Relaxed structures from a DFT study of the reaction Ge (adatom) + In (top layer) → Ge (top layer) + In (adatom) (incorporation of an adatom) on clean InN(11-20)

They can include metastable forms and reference structures, such as a clean host or a free molecule. Learned potentials proposed many of the starting structures, and made any amorphous part.

A slab (GeH16In40N40), relaxed in r2SCAN+rVV10 with the first 32 atoms held:
97
Lattice="12.2549 0 0 0 11.4112 0 0 0 22.5" pbc="T T F"
H 4.277 2.294 6
H 10.405 2.294 6
H 1.85 5.147 6
H 7.978 5.147 6
H 4.277 8 6
H 10.405 8 6
H 1.85 10.852 6
H 7.978 10.852 6
H 1.5 2.487 6.607
H 7.627 2.487 6.607
H 4.628 5.34 6.607
H 10.755 5.34 6.607
H 1.5 8.193 6.607
H 7.627 8.193 6.607
H 4.628 11.046 6.607
H 10.755 11.046 6.607
In 1.021 0 7.436
In 7.149 0 7.436
N 1.021 2.165 7.436
N 7.149 2.165 7.436
In 5.106 2.853 7.436
In 11.234 2.853 7.436
N 5.106 5.018 7.436
N 11.234 5.018 7.436
In 1.021 5.706 7.436
In 7.149 5.706 7.436
N 1.021 7.87 7.436
N 7.149 7.87 7.436
In 5.106 8.558 7.436
In 11.234 8.558 7.436
N 5.106 10.723 7.436
N 11.234 10.723 7.436
In 4.06 0.036 9.2
In 10.184 0.029 9.195
N 4.108 2.2 9.228
N 10.244 2.193 9.228
In 2.066 2.888 9.199
In 8.202 2.87 9.2
N 8.157 5.038 9.225
N 1.999 5.051 9.239
In 4.036 5.748 9.175
In 10.192 5.758 9.196
N 4.108 7.907 9.225
N 10.249 7.918 9.242
In 2.064 8.596 9.199
In 8.209 8.617 9.179
N 2.019 10.759 9.228
N 8.13 10.779 9.247
N 5.073 5.054 10.933
In 7.103 5.759 10.912
N 7.158 7.913 10.928
In 1.027 0.045 10.985
In 7.125 0.042 11.037
N 1.048 2.215 10.976
N 7.171 2.222 10.979
In 5.116 2.884 10.975
In 11.251 2.896 10.973
N 11.185 5.062 10.984
In 0.989 5.743 10.994
N 1.055 7.906 10.969
In 5.112 8.625 10.968
In 11.267 8.594 11.02
N 5.07 10.787 10.983
N 11.238 10.764 10.951
In 10.182 0.026 12.723
N 10.199 2.204 12.741
In 4.047 5.773 12.71
N 4.059 7.914 12.737
In 8.238 8.586 12.7
N 4.095 2.205 12.786
In 8.169 2.848 12.819
In 2.056 2.864 12.808
N 2.053 5.028 12.775
N 8.08 5.081 12.819
In 10.177 5.755 12.806
N 10.252 7.893 12.781
In 2.012 8.608 12.81
N 8.155 10.732 12.783
N 2.056 10.769 12.781
In 4.121 0.028 12.855
Ge 6.903 5.871 13.998
In 0.801 0.131 14.318
In 5.377 2.986 14.285
In 11.406 2.997 14.323
N 5.328 5.093 14.329
In 0.843 5.871 14.332
N 7.087 7.611 14.271
In 5.28 8.701 14.298
N 11.199 5.035 14.527
N 1.032 7.907 14.549
N 5.19 10.723 14.544
N 11.152 10.725 14.499
N 1.046 2.173 14.56
N 7.218 2.158 14.574
In 7.187 0.053 14.699
In 11.269 8.488 14.68
In 9.426 10.14 15.895
